Relaxed point defects in BiSb3Al4 (I-42m)

Each is one defect in a periodic cell, named by the atoms that it adds and removes. Nearby atoms may have rearranged, and its site needn't be the most stable one. Unless it was free, the lattice is the bulk crystal's, which may come from another functional.

One Sb vacancy (Al24Bi6Sb17, charge +3), relaxed in r2SCAN+rVV10:
47
Lattice="3.1051 -9.3152 -6.1844 3.1051 9.3152 -6.1844 9.3152 -3.1051 6.1844" pbc="T T T"
Sb 6.162 -3.14 -9.337
Al 8.027 -1.814 -8.071
Al 4.387 1.822 -8.088
Al 4.722 -4.741 -7.761
Sb 6.216 -6.228 -6.186
Bi 9.294 -3.097 -6.099
Bi 3.101 3.073 -6.109
Al 4.668 -7.759 -4.679
Al 13.96 -4.675 -4.686
Al 10.932 -1.476 -4.653
Al 4.726 4.7 -4.655
Al 7.703 -4.734 -4.6
Al 4.381 -1.821 -4.318
Al 8.044 1.821 -4.287
Sb 3.161 -6.176 -3.153
Sb 6.24 -9.257 -3.136
Sb 9.326 -6.202 -3.094
Sb 12.384 -3.168 -3.147
Sb 3.085 0.055 -3.055
Sb 9.295 6.205 -3.093
Sb 6.258 -3.124 -3.047
Sb 9.363 -0.059 -3.033
Sb 6.162 3.144 -3.038
Al 10.839 -10.841 -1.609
Al 7.847 -7.812 -1.573
Al 10.776 -4.589 -1.561
Al 1.554 -1.592 -1.572
Al 4.6 -4.613 -1.537
Al 7.77 -1.556 -1.501
Al 4.658 1.558 -1.511
Al 10.879 1.594 -1.542
Al 7.796 4.66 -1.533
Bi 6.225 -6.225 -0.071
Bi 12.431 -6.2 -0.114
Sb 9.357 -9.315 -0.027
Sb 3.102 -3.077 -0.014
Sb 9.274 -3.119 0.019
Bi 6.232 0.024 0.049
Sb 9.316 3.102 -0.013
Al 10.846 -7.755 1.527
Al 7.763 -4.643 1.589
Al 4.646 -1.59 1.554
Al 10.778 -1.615 1.579
Al 7.82 1.609 1.586
Sb 9.319 -6.22 3.071
Sb 9.319 0.008 3.084
Bi 9.303 -3.097 6.138

One Sb vacancy (Al24Bi6Sb17, charge -3), loosely relaxed in r2SCAN+rVV10:
47
Lattice="3.1051 -9.3152 -6.1844 3.1051 9.3152 -6.1844 9.3152 -3.1051 6.1844" pbc="T T T"
Sb 6.146 -3.069 -9.316
Al 4.62 1.695 -7.964
Al 7.666 -1.447 -7.817
Al 4.62 -4.58 -7.688
Sb 6.246 -6.192 -6.269
Sb 6.112 0.109 -6.31
Bi 9.246 -3.04 -6.215
Al 4.622 -1.52 -4.774
Al 4.596 -7.587 -4.687
Al 13.9 -4.609 -4.655
Al 10.906 -1.482 -4.681
Al 7.714 1.565 -4.73
Al 4.622 4.727 -4.685
Al 7.71 -4.671 -4.614
Sb 9.304 0.063 -3.152
Sb 6.188 3.14 -3.18
Sb 6.161 -9.23 -3.142
Al 3.155 -6.183 -3.122
Sb 9.284 -6.211 -3.054
Sb 12.319 -3.145 -3.069
Sb 6.209 -3.007 -3.145
Sb 3.085 -0.001 -3.135
Al 4.506 -4.544 -1.72
Al 1.457 -1.591 -1.658
Al 7.833 -1.558 -1.611
Al 4.64 1.588 -1.642
Al 10.827 1.716 -1.645
Al 7.723 4.691 -1.61
Al 10.712 -10.764 -1.539
Al 7.805 -7.861 -1.499
Al 10.901 -4.759 -1.438
Bi 6.176 -6.129 -0.105
Bi 12.327 0.038 -0.056
Sb 9.311 -3.122 -0.004
Sb 3.051 -3.026 -0.04
Bi 6.216 0.011 -0.034
Sb 9.251 3.164 -0.036
Sb 9.433 -9.192 0.166
Bi 12.246 -6.482 0.297
Al 4.574 -1.537 1.546
Al 7.806 -4.677 1.601
Al 10.797 -1.543 1.57
Al 7.768 1.618 1.569
Sb 9.422 -6.341 2.938
Sb 6.176 -3.073 3.046
Sb 9.283 0.036 3.11
Bi 9.287 -3.059 6.111

One Sb vacancy (Al24Bi6Sb17, charge +1), relaxed in r2SCAN+rVV10:
47
Lattice="3.1051 -9.3152 -6.1844 3.1051 9.3152 -6.1844 9.3152 -3.1051 6.1844" pbc="T T T"
Sb 6.213 -3.057 -9.231
Sb 9.274 0.014 -9.223
Sb 6.229 3.038 -9.226
Al 4.689 -4.683 -7.755
Al 7.621 -1.397 -7.635
Al 4.852 1.365 -7.599
Sb 6.223 -6.189 -6.187
Bi 3.192 -3.05 -6.161
Bi 9.302 -3.05 -6.159
Bi 3.137 3.056 -6.191
Bi 9.222 3.063 -6.226
Al 4.872 -1.321 -4.769
Al 7.568 1.383 -4.746
Al 4.71 -7.726 -4.628
Al 7.751 -4.676 -4.605
Al 13.966 -4.684 -4.641
Al 10.96 -1.506 -4.583
Al 4.676 4.714 -4.62
Sb 6.221 -3.034 -3.158
Sb 3.157 0.022 -3.167
Sb 9.322 -6.211 -3.084
Sb 9.256 -0.035 -3.136
Sb 6.164 3.063 -3.141
Sb 9.303 6.207 -3.092
Sb 12.488 -3.125 -3.03
Al 10.849 -10.838 -1.574
Al 7.796 -7.783 -1.558
Al 4.611 -4.576 -1.625
Al 10.847 -4.645 -1.553
Al 1.613 -1.572 -1.625
Al 4.612 1.575 -1.554
Al 10.819 1.564 -1.627
Al 7.775 4.605 -1.62
Al 7.771 -1.589 -1.539
Sb 9.353 -9.291 0.001
Sb 3.093 -3.091 -0.021
Sb 9.284 -3.148 0.001
Bi 0.036 0.007 -0.035
Bi 6.175 -0.007 0.03
Sb 9.307 3.093 -0.004
Al 10.879 -7.794 1.612
Al 7.738 -4.674 1.568
Al 4.584 -1.597 1.602
Al 10.811 -1.59 1.559
Al 7.782 1.576 1.569
Sb 9.315 -6.218 3.076
Sb 9.317 0.009 3.084

One Sb vacancy (Al24Bi6Sb17, charge -1), relaxed in r2SCAN+rVV10:
47
Lattice="3.1051 -9.3152 -6.1844 3.1051 9.3152 -6.1844 9.3152 -3.1051 6.1844" pbc="T T T"
Sb 6.205 -3.074 -9.348
Al 7.231 -1.023 -7.848
Al 5.161 1.023 -7.846
Al 4.698 -4.574 -7.733
Bi 9.11 -2.828 -6.316
Bi 3.307 2.816 -6.296
Sb 6.25 -6.096 -6.173
Sb 6.187 6.163 -6.2
Bi 3.386 -2.826 -6.059
Bi 9.043 2.825 -6.091
Al 4.738 -7.666 -4.674
Al 13.891 -4.724 -4.694
Al 10.907 -1.474 -4.681
Al 4.642 4.613 -4.657
Al 7.796 -4.552 -4.606
Al 5.21 -1.015 -4.521
Al 7.227 0.995 -4.549
Sb 12.428 -3.104 -3.152
Sb 6.173 -9.296 -3.124
Sb 3.115 -6.243 -3.117
Sb 9.325 -6.155 -3.066
Sb 9.289 -0.064 -3.073
Sb 6.18 3.07 -3.109
Sb 12.422 3.06 -3.084
Sb 9.294 6.199 -3.096
Sb 6.225 -3.079 -3.031
Sb 3.155 0.018 -3.047
Al 10.86 -10.819 -1.601
Al 7.735 -7.752 -1.577
Al 4.634 -4.689 -1.558
Al 1.593 -1.587 -1.58
Al 10.897 1.451 -1.57
Al 7.686 4.683 -1.584
Al 10.912 -4.618 -1.522
Al 7.845 -1.652 -1.475
Al 4.61 1.634 -1.505
Sb 9.272 3.065 -0.077
Sb 9.378 -9.222 -0.042
Bi 0.011 0.017 -0.018
Bi 6.204 -0.011 0.022
Sb 9.288 -3.223 0.106
Al 10.965 -7.686 1.537
Al 7.65 -4.8 1.58
Al 4.584 -1.608 1.564
Al 10.876 -1.608 1.586
Al 7.777 1.591 1.59
Sb 9.364 0.044 3.092

One Sb vacancy (Al24Bi6Sb17, charge -2, atomic moments summing to 0.4 μB), relaxed in r2SCAN+rVV10:
47
Lattice="3.1051 -9.3152 -6.1844 3.1051 9.3152 -6.1844 9.3152 -3.1051 6.1844" pbc="T T T"
Sb 9.285 0.02 -9.269
Sb 6.259 -2.995 -9.236
Sb 6.198 3.028 -9.226
Al 4.698 -4.57 -7.732
Al 5.143 0.965 -7.675
Al 7.275 -0.879 -7.616
Bi 9.14 -2.872 -6.317
Bi 3.293 2.877 -6.26
Bi 3.116 -9.301 -6.181
Sb 6.244 -6.125 -6.188
Sb 6.196 6.164 -6.184
Bi 9.113 2.905 -6.106
Bi 3.307 -2.908 -6.043
Al 7.263 0.883 -4.862
Al 5.112 -0.994 -4.709
Al 4.733 -7.671 -4.637
Al 13.917 -4.727 -4.642
Al 7.772 -4.56 -4.62
Al 10.898 -1.519 -4.646
Al 4.647 4.646 -4.589
Sb 6.233 2.977 -3.206
Sb 9.324 -6.154 -3.087
Sb 12.45 -3.104 -3.108
Sb 6.182 -3.029 -3.108
Sb 3.137 -0.002 -3.07
Sb 9.264 -0.029 -3.131
Sb 12.419 3.069 -3.081
Sb 9.304 6.193 -3.093
Al 10.85 -10.823 -1.577
Al 7.755 -7.731 -1.575
Al 4.658 -4.658 -1.582
Al 1.593 -1.588 -1.565
Al 10.873 1.455 -1.584
Al 4.622 1.623 -1.555
Al 7.684 4.622 -1.627
Al 10.908 -4.639 -1.527
Al 7.828 -1.632 -1.536
Sb 9.294 3.074 -0.057
Sb 9.345 -9.252 -0.016
Bi 6.199 -0.014 0.009
Sb 9.309 -3.171 0.061
Al 7.702 -4.747 1.548
Al 10.933 -7.756 1.578
Al 4.586 -1.596 1.58
Al 10.871 -1.583 1.589
Al 7.774 1.592 1.576
Sb 9.346 0.049 3.101

One Sb vacancy (Al24Bi6Sb17, charge -4, atomic moments summing to 0.3 μB), loosely relaxed in r2SCAN+rVV10:
47
Lattice="3.1051 -9.3152 -6.1844 3.1051 9.3152 -6.1844 9.3152 -3.1051 6.1844" pbc="T T T"
Sb 6.142 -3.077 -9.302
Al 4.77 1.768 -8.058
Al 7.676 -1.452 -7.804
Al 4.623 -4.594 -7.66
Sb 6.112 0.107 -6.304
Bi 3.126 -9.26 -6.212
Sb 6.219 -6.22 -6.224
Bi 9.26 -3.043 -6.201
Al 4.641 -1.545 -4.762
Al 13.902 -4.598 -4.65
Al 10.942 -1.462 -4.684
Al 7.723 1.555 -4.72
Al 4.617 4.729 -4.688
Al 7.706 -4.673 -4.612
Al 4.527 -7.517 -4.535
Al 2.855 -5.91 -3.467
Sb 6.18 3.137 -3.167
Sb 6.163 -9.236 -3.14
Sb 6.183 -3.057 -3.113
Sb 12.358 -3.092 -3.064
Sb 3.092 -0.013 -3.131
Sb 9.307 0.049 -3.14
Sb 9.29 -6.199 -3.047
Al 4.413 -4.716 -1.82
Al 1.47 -1.608 -1.634
Al 7.825 -1.585 -1.61
Al 4.626 1.589 -1.618
Al 10.845 1.698 -1.631
Al 7.728 4.683 -1.601
Al 10.742 -10.781 -1.513
Al 7.823 -7.877 -1.482
Al 10.942 -4.735 -1.451
Bi 6.168 -6.133 -0.11
Sb 3.085 -3.089 -0.068
Bi 12.378 0.003 -0.084
Sb 9.315 -3.126 -0.001
Bi 6.216 0.001 -0.028
Sb 9.261 3.153 -0.027
Sb 9.496 -9.17 0.183
Bi 12.233 -6.5 0.322
Al 4.551 -1.553 1.538
Al 7.78 -4.666 1.608
Al 10.817 -1.542 1.559
Al 7.766 1.615 1.581
Sb 9.393 -6.311 2.94
Sb 6.169 -3.056 3.065
Sb 9.293 0.029 3.114

One Bi vacancy (Al24Bi5Sb18, charge +3), relaxed in r2SCAN+rVV10:
47
Lattice="3.1051 -9.3152 -6.1844 3.1051 9.3152 -6.1844 9.3152 -3.1051 6.1844" pbc="T T T"
Sb 6.253 -3.118 -9.251
Sb 9.346 -0.056 -9.241
Sb 6.157 3.127 -9.242
Al 4.663 -4.657 -7.715
Al 7.712 -1.505 -7.699
Al 4.709 1.498 -7.704
Sb 6.225 -6.214 -6.24
Bi 9.281 -3.118 -6.179
Bi 3.112 3.079 -6.182
Bi 9.311 3.094 -6.178
Sb 6.223 0.011 -6.147
Sb 12.409 -0.015 -6.131
Sb 6.201 6.202 -6.111
Al 7.717 -4.689 -4.597
Al 4.703 -1.527 -4.612
Al 10.842 -1.549 -4.623
Al 7.746 1.531 -4.592
Al 4.664 4.634 -4.606
Al 4.978 -7.448 -4.313
Al 13.656 -4.968 -4.338
Sb 9.322 -6.216 -3.111
Sb 6.195 -3.111 -3.087
Sb 12.409 -3.053 -3.077
Sb 9.322 -0.003 -3.099
Sb 3.124 0.052 -3.106
Sb 6.216 3.105 -3.088
Sb 12.376 3.078 -3.126
Sb 9.297 6.15 -3.121
Al 10.556 -10.554 -1.873
Al 1.867 -1.867 -1.856
Al 7.812 -7.77 -1.557
Al 10.82 -4.634 -1.577
Al 7.803 -1.592 -1.6
Al 10.867 1.521 -1.565
Al 4.682 1.564 -1.552
Al 7.739 4.649 -1.554
Al 4.637 -4.62 -1.545
Sb 9.321 3.099 -0.083
Bi 12.42 -6.17 -0.006
Sb 9.312 -3.104 -0.034
Bi 6.257 -0.01 -0.022
Al 10.868 -7.768 1.528
Al 7.811 -4.62 1.514
Al 10.824 -1.608 1.525
Al 4.67 -1.548 1.537
Al 7.794 1.596 1.546
Sb 9.372 0.022 3.059

One Bi vacancy (Al24Bi5Sb18, charge -3), relaxed in r2SCAN+rVV10:
47
Lattice="3.1051 -9.3152 -6.1844 3.1051 9.3152 -6.1844 9.3152 -3.1051 6.1844" pbc="T T T"
Sb 6.13 -2.979 -9.408
Al 4.657 -4.657 -7.903
Al 7.722 -1.491 -7.841
Al 4.642 1.563 -7.822
Sb 6.181 0.024 -6.259
Al 3.148 -9.321 -6.159
Sb 6.194 -6.128 -6.236
Bi 9.312 -3.059 -6.23
Al 4.561 -7.706 -4.777
Al 13.883 -4.484 -4.823
Al 7.753 -4.668 -4.652
Al 4.67 -1.514 -4.678
Al 10.891 -1.39 -4.68
Al 7.673 1.587 -4.674
Al 4.622 4.763 -4.685
Sb 6.184 -9.249 -3.173
Sb 3.106 0.019 -3.157
Sb 9.311 -6.223 -3.095
Sb 3.07 -6.146 -3.144
Sb 6.201 -3.087 -3.125
Sb 12.327 -3.062 -3.132
Sb 9.248 0.063 -3.129
Sb 6.136 3.157 -3.141
Al 7.79 4.662 -1.653
Al 4.578 -4.592 -1.588
Al 10.797 -4.592 -1.561
Al 7.756 -1.536 -1.569
Al 1.431 -1.411 -1.601
Al 4.598 1.6 -1.577
Al 10.791 1.659 -1.606
Al 7.858 -7.889 -1.536
Sb 9.485 -9.509 -0.136
Bi 6.212 -6.198 -0.061
Sb 3.045 -3.011 -0.054
Bi 12.368 0.034 -0.054
Bi 12.395 -6.222 -0.042
Sb 9.269 -3.07 0.009
Bi 6.17 0.012 0.039
Sb 9.226 3.094 0.008
Al 10.713 -7.814 1.491
Al 7.666 -4.557 1.601
Al 4.636 -1.653 1.64
Al 10.783 -1.487 1.596
Al 7.857 1.488 1.666
Sb 9.283 -6.167 3.025
Sb 6.313 -2.989 3.259
Sb 9.219 -0.17 3.288

One Bi vacancy (Al24Bi5Sb18, charge +1), relaxed in r2SCAN+rVV10:
47
Lattice="3.1051 -9.3152 -6.1844 3.1051 9.3152 -6.1844 9.3152 -3.1051 6.1844" pbc="T T T"
Sb 6.215 -3.024 -9.357
Sb 9.256 -0.032 -9.32
Sb 6.162 3.066 -9.319
Al 4.671 -4.632 -7.819
Al 7.711 -1.532 -7.727
Al 4.67 1.514 -7.736
Sb 6.14 -6.232 -6.244
Bi 9.289 -3.145 -6.186
Sb 6.177 -0.01 -6.16
Sb 12.438 -0.043 -6.179
Bi 3.109 3.116 -6.181
Bi 9.316 3.093 -6.182
Sb 6.217 6.241 -6.138
Al 14.08 -4.517 -4.783
Al 4.573 -7.814 -4.733
Al 7.685 -4.729 -4.616
Al 4.648 -1.54 -4.584
Al 10.864 -1.528 -4.618
Al 7.72 1.518 -4.616
Al 4.694 4.689 -4.605
Sb 12.47 -3.084 -3.165
Sb 9.317 -6.219 -3.109
Sb 6.201 -3.11 -3.092
Sb 9.305 0.004 -3.095
Sb 6.211 3.103 -3.087
Sb 3.063 0.007 -3.037
Sb 12.424 3.151 -3.039
Sb 9.395 6.197 -3.013
Al 7.782 -7.813 -1.622
Al 4.614 -4.648 -1.612
Al 10.871 -4.627 -1.621
Al 7.797 -1.586 -1.567
Al 4.636 1.583 -1.563
Al 10.836 1.576 -1.57
Al 7.798 4.61 -1.56
Al 1.524 -1.512 -1.454
Al 10.992 -10.992 -1.367
Bi 12.412 -6.202 -0.016
Sb 9.348 -3.107 -0.035
Bi 6.245 0.021 0.006
Sb 9.377 3.137 0.012
Al 10.822 -7.766 1.566
Al 7.818 -4.62 1.554
Al 4.698 -1.569 1.614
Al 10.847 -1.582 1.565
Al 7.835 1.57 1.617
Sb 9.323 -0.081 3.161

One Bi vacancy (Al24Bi5Sb18, charge -1), relaxed in r2SCAN+rVV10:
47
Lattice="3.1051 -9.3152 -6.1844 3.1051 9.3152 -6.1844 9.3152 -3.1051 6.1844" pbc="T T T"
Sb 9.277 -0.077 -9.251
Sb 6.171 3.055 -9.288
Sb 6.232 -3.073 -9.208
Al 4.691 -4.755 -7.749
Al 4.666 1.571 -7.669
Al 7.787 -1.602 -7.631
Bi 3.146 3.225 -6.161
Sb 5.927 -6.503 -6.104
Bi 9.286 -3.241 -6.054
Sb 6.201 -0.014 -6.145
Al 4.154 -8.295 -4.58
Al 7.564 -4.886 -4.595
Al 14.502 -4.155 -4.556
Al 4.635 -1.555 -4.615
Al 10.941 -1.557 -4.588
Al 7.727 1.538 -4.593
Al 4.749 4.822 -4.59
Sb 9.317 -6.261 -3.089
Sb 6.186 -3.12 -3.095
Sb 3.059 0.015 -3.115
Sb 9.366 0.044 -3.088
Sb 6.227 3.16 -3.059
Sb 12.488 -3.088 -3.048
Al 7.867 -7.946 -1.582
Al 4.498 -4.557 -1.59
Al 10.858 -4.642 -1.59
Al 7.808 -1.562 -1.599
Al 1.068 -1.074 -1.618
Al 4.567 1.615 -1.579
Al 10.859 1.696 -1.552
Al 7.872 4.646 -1.518
Sb 9.51 -9.609 -0.097
Bi 6.171 -6.25 -0.096
Sb 2.894 -2.833 -0.112
Bi 12.397 -6.269 -0.014
Sb 9.331 -3.092 -0.034
Bi 6.279 0.105 -0.032
Sb 9.614 3.393 0.109
Al 10.794 -7.877 1.538
Al 7.744 -4.666 1.476
Al 4.635 -1.531 1.513
Al 10.885 -1.521 1.504
Al 7.944 1.71 1.538
Sb 9.311 -6.173 3.021
Sb 6.227 -3.107 3.035
Sb 9.323 -0.035 3.065
Al 8.214 -2.028 4.561

One Bi vacancy (Al24Bi5Sb18, charge -2, atomic moments summing to 0.5 μB), relaxed in r2SCAN+rVV10:
47
Lattice="3.1051 -9.3152 -6.1844 3.1051 9.3152 -6.1844 9.3152 -3.1051 6.1844" pbc="T T T"
Sb 6.131 -2.969 -9.422
Al 4.658 -4.641 -7.909
Al 7.706 -1.478 -7.846
Al 4.635 1.556 -7.814
Sb 6.201 -6.105 -6.251
Bi 9.299 -3.06 -6.258
Sb 6.172 0.028 -6.247
Al 13.867 -4.523 -4.851
Al 4.58 -7.689 -4.816
Al 7.746 -4.646 -4.66
Al 4.659 -1.502 -4.663
Al 10.894 -1.433 -4.708
Al 7.683 1.576 -4.675
Al 4.626 4.745 -4.667
Sb 6.165 -9.247 -3.194
Sb 9.271 0.046 -3.15
Sb 3.069 -6.167 -3.143
Sb 9.307 -6.2 -3.116
Sb 6.195 -3.075 -3.124
Sb 12.343 -3.067 -3.149
Sb 3.09 0.028 -3.116
Sb 6.144 3.139 -3.136
Al 7.823 -7.846 -1.593
Al 4.58 -4.589 -1.602
Al 10.797 -4.589 -1.572
Al 1.465 -1.464 -1.578
Al 7.768 -1.537 -1.579
Al 4.611 1.599 -1.56
Al 10.795 1.628 -1.605
Al 7.785 4.642 -1.649
Sb 9.446 -9.448 -0.158
Al 12.412 -12.389 0.002
Bi 6.212 -6.184 -0.044
Bi 12.403 -6.198 -0.046
Sb 9.275 -3.062 0.013
Sb 3.065 -3.025 -0.011
Bi 6.183 0.003 0.041
Bi 12.362 0.024 -0.03
Sb 9.215 3.062 0
Al 10.758 -7.808 1.479
Al 7.689 -4.547 1.612
Al 10.771 -1.497 1.621
Al 4.661 -1.645 1.663
Al 7.844 1.477 1.679
Sb 9.286 -6.176 3.043
Sb 6.326 -2.99 3.306
Sb 9.205 -0.165 3.327

One Bi vacancy (Al24Bi5Sb18, charge -4, atomic moments summing to 0.3 μB), loosely relaxed in r2SCAN+rVV10:
47
Lattice="3.1051 -9.3152 -6.1844 3.1051 9.3152 -6.1844 9.3152 -3.1051 6.1844" pbc="T T T"
Sb 6.129 -2.982 -9.41
Al 4.68 -4.684 -7.89
Al 7.727 -1.505 -7.838
Al 4.636 1.562 -7.821
Sb 6.173 -6.18 -6.204
Bi 9.316 -3.071 -6.222
Sb 6.177 0.017 -6.248
Al 4.443 -7.876 -4.905
Al 14.052 -4.386 -4.937
Al 7.75 -4.695 -4.653
Al 4.662 -1.515 -4.652
Al 10.91 -1.407 -4.672
Al 7.683 1.571 -4.664
Al 4.643 4.76 -4.667
Sb 6.16 -9.256 -3.195
Sb 3.093 -6.206 -3.174
Sb 12.38 -3.091 -3.165
Sb 9.317 -6.232 -3.092
Sb 6.207 -3.101 -3.117
Sb 3.092 -0.016 -3.099
Sb 9.26 0.043 -3.116
Sb 6.161 3.15 -3.125
Al 4.546 -4.604 -1.6
Al 10.828 -4.595 -1.577
Al 4.604 1.596 -1.568
Al 10.794 1.66 -1.594
Al 7.83 4.67 -1.645
Al 7.805 -7.867 -1.539
Al 7.759 -1.548 -1.549
Al 1.342 -1.337 -1.449
Sb 9.439 -9.461 -0.145
Sb 3.043 -3.007 -0.054
Bi 6.195 -6.172 -0.041
Bi 12.405 -6.237 -0.035
Sb 9.294 -3.083 0.017
Bi 12.368 0.024 -0.028
Sb 9.276 3.136 0.026
Bi 6.187 0.017 0.06
Al 10.719 -7.828 1.514
Al 7.699 -4.572 1.63
Al 10.794 -1.509 1.639
Al 4.655 -1.677 1.666
Al 7.904 1.504 1.667
Sb 9.32 -6.166 3.071
Sb 6.384 -2.968 3.297
Sb 9.205 -0.198 3.329
Al 9.023 -2.774 5.799

One Al vacancy (Al23Bi6Sb18, charge -3), relaxed in r2SCAN+rVV10:
47
Lattice="3.1051 -9.3152 -6.1844 3.1051 9.3152 -6.1844 9.3152 -3.1051 6.1844" pbc="T T T"
Sb 6.199 -3.069 -9.288
Al 7.834 -1.473 -7.836
Al 4.745 1.613 -7.828
Al 4.795 -4.736 -7.712
Bi 9.295 -3.117 -6.18
Sb 6.216 -0.004 -6.242
Bi 3.105 3.088 -6.181
Sb 6.044 -6.379 -6.056
Bi 3.363 -9.056 -5.921
Al 7.662 -4.774 -4.707
Al 14.037 -4.596 -4.734
Al 7.738 1.53 -4.663
Al 4.683 -1.515 -4.64
Al 10.925 -1.536 -4.635
Al 4.687 4.722 -4.623
Sb 6.094 -9.187 -3.262
Sb 3.231 -6.339 -3.265
Sb 9.283 -6.228 -3.098
Sb 6.196 -3.14 -3.12
Sb 12.454 -3.116 -3.104
Sb 3.105 -0.014 -3.067
Sb 9.312 -0.009 -3.11
Sb 6.213 3.097 -3.112
Al 7.754 -7.919 -1.633
Al 4.512 -4.677 -1.644
Al 10.855 -4.651 -1.588
Al 7.761 -1.591 -1.579
Al 10.835 1.588 -1.565
Al 7.798 4.633 -1.574
Al 10.928 -10.947 -1.459
Al 1.476 -1.491 -1.46
Al 4.566 1.67 -1.521
Bi 6.212 -6.219 -0.086
Sb 9.354 -9.31 -0.001
Bi 12.422 -6.253 -0.007
Sb 3.115 -3.078 -0.015
Sb 9.316 -3.116 -0.014
Bi 6.169 -0.01 -0.004
Sb 9.316 3.11 0.017
Al 7.768 -4.657 1.549
Al 10.826 -1.583 1.6
Al 7.784 1.559 1.576
Al 10.873 -7.835 1.665
Al 4.58 -1.558 1.664
Sb 9.318 -6.185 3.101
Sb 6.244 -3.103 3.096
Sb 9.307 0 3.134

One Al vacancy (Al23Bi6Sb18, charge -2, atomic moments summing to 0.5 μB), relaxed in r2SCAN+rVV10:
47
Lattice="3.1051 -9.3152 -6.1844 3.1051 9.3152 -6.1844 9.3152 -3.1051 6.1844" pbc="T T T"
Sb 6.182 -3.091 -9.289
Al 7.774 -1.494 -7.815
Al 4.723 1.585 -7.809
Al 4.795 -4.759 -7.703
Bi 3.12 -3.146 -6.197
Bi 9.309 -3.113 -6.189
Sb 6.198 -0.009 -6.216
Sb 6.043 -6.402 -6.022
Bi 3.366 -9.057 -5.89
Al 7.661 -4.762 -4.722
Al 14.027 -4.605 -4.736
Al 7.733 1.524 -4.653
Al 4.671 -1.523 -4.62
Al 10.921 -1.532 -4.634
Al 4.688 4.719 -4.624
Sb 6.125 -9.228 -3.192
Sb 3.216 -6.337 -3.215
Sb 9.298 -6.209 -3.113
Sb 6.206 -3.139 -3.119
Sb 12.448 -3.124 -3.108
Sb 3.1 -0.006 -3.061
Sb 9.311 -0.009 -3.11
Sb 6.21 3.099 -3.115
Al 7.773 -7.855 -1.622
Al 4.548 -4.668 -1.634
Al 10.855 -4.648 -1.587
Al 7.769 -1.594 -1.583
Al 10.833 1.589 -1.577
Al 7.796 4.633 -1.59
Al 10.939 -10.952 -1.477
Al 1.467 -1.481 -1.477
Al 4.559 1.683 -1.529
Bi 6.211 -6.21 -0.055
Sb 9.352 -9.329 -0.018
Sb 3.094 -3.082 -0.034
Sb 9.322 -3.112 -0.015
Bi 6.183 0.012 -0.026
Bi 12.416 -0.003 0.001
Sb 9.314 3.111 0.009
Al 7.78 -4.644 1.547
Al 10.88 -7.84 1.616
Al 10.834 -1.582 1.592
Al 4.59 -1.549 1.584
Al 7.792 1.562 1.573
Sb 9.326 -6.194 3.096
Sb 6.23 -3.087 3.091
Sb 9.313 -0.004 3.134

One interstitial Sb atom (Al24Bi6Sb19, charge -1), loosely relaxed in r2SCAN+rVV10:
49
Lattice="3.1051 -9.3152 -6.1844 3.1051 9.3152 -6.1844 9.3152 -3.1051 6.1844" pbc="T T T"
Sb 6.193 3.097 -9.257
Sb 6.273 -3.074 -9.207
Sb 9.25 0.023 -9.214
Al 4.715 1.501 -7.707
Al 4.819 -4.669 -7.631
Al 7.772 -1.534 -7.64
Bi 3.168 -3.126 -6.138
Bi 9.357 -3.144 -6.095
Sb 6.214 -0.022 -6.109
Bi 9.274 3.077 -6.139
Sb 6.254 -6.164 -6.03
Al 4.606 4.799 -4.731
Al 4.652 -7.739 -4.608
Al 14.068 -4.639 -4.566
Al 11.021 -1.533 -4.627
Al 7.786 -4.649 -4.464
Al 4.703 -1.537 -4.538
Al 7.723 1.493 -4.523
Sb 3.014 -0.012 -3.161
Sb 6.106 3.229 -3.237
Sb 12.48 -3.13 -3.066
Sb 9.373 -0.101 -3.104
Sb 12.392 3.085 -3.104
Sb 9.36 -6.255 -3.04
Sb 6.202 -3.088 -2.968
Sb 9.158 5.924 -2.864
Al 10.762 -10.83 -1.763
Al 4.334 1.764 -1.75
Al 1.501 -1.531 -1.592
Al 10.818 1.559 -1.568
Al 7.775 -7.779 -1.537
Al 10.923 -4.686 -1.536
Al 4.601 -4.65 -1.521
Al 7.749 -1.546 -1.415
Al 7.685 4.324 -1.332
Bi 6.72 1.023 -0.927
Sb 9.354 -9.322 -0.068
Sb 3.053 -3.04 -0.076
Bi 12.373 -12.339 -0.048
Sb 9.336 -3.192 -0.028
Bi 12.405 -0.02 -0.026
Sb 9.451 3.044 0.196
Sb 6.767 -0.987 1.201
Al 10.8 -1.594 1.515
Al 10.836 -7.8 1.563
Al 7.733 -4.621 1.607
Al 7.85 1.479 1.702
Al 4.419 -1.798 1.817
Sb 9.513 0.01 3.214

One interstitial Sb atom (Al24Bi6Sb19, charge -3), relaxed in r2SCAN+rVV10:
49
Lattice="3.1051 -9.3152 -6.1844 3.1051 9.3152 -6.1844 9.3152 -3.1051 6.1844" pbc="T T T"
Sb 6.429 -2.962 -9.094
Al 5.08 1.158 -8.088
Al 4.68 -4.748 -7.962
Al 7.874 -1.392 -7.578
Sb 6.233 -6.215 -6.292
Bi 3.129 -3.162 -6.235
Sb 6.111 6.193 -6.206
Bi 9.331 -3.029 -6.056
Sb 6.295 0.007 -6.074
Bi 15.435 -3.313 -6.012
Sb 12.322 -0.004 -6.04
Al 4.327 4.594 -4.856
Al 4.752 -7.782 -4.745
Al 13.802 -5.151 -4.654
Al 7.726 -4.725 -4.62
Al 4.64 -1.519 -4.626
Al 7.753 1.599 -4.541
Al 10.913 -1.533 -4.398
Sb 6.008 3.181 -3.309
Sb 3.239 -6.236 -3.218
Sb 12.506 -3.313 -3.175
Sb 3.058 0.079 -3.159
Sb 6.255 -9.25 -3.08
Sb 9.412 -6.206 -3.12
Sb 6.188 -3.112 -3.089
Sb 9.267 0.018 -2.98
Sb 12.379 3.078 -3.013
Al 7.413 4.861 -1.834
Al 7.868 -7.754 -1.567
Al 1.555 -1.508 -1.589
Al 4.676 1.594 -1.649
Al 4.602 -4.628 -1.548
Al 10.842 -4.589 -1.508
Al 7.726 -1.582 -1.498
Al 10.77 1.584 -1.394
Al 10.634 -11.051 -1.259
Bi 12.707 -0.416 -0.584
Sb 8.899 3.347 -0.404
Bi 6.248 -6.18 0.012
Bi 6.223 0.093 0.033
Sb 9.323 -3.045 0.06
Sb 10.831 1.382 1.29
Al 4.58 -1.529 1.493
Al 10.87 -1.34 1.498
Al 10.833 -7.779 1.615
Al 7.799 -4.591 1.638
Al 8.039 1.6 1.566
Sb 6.118 -3.042 3.051
Sb 9.031 -0.285 3.382
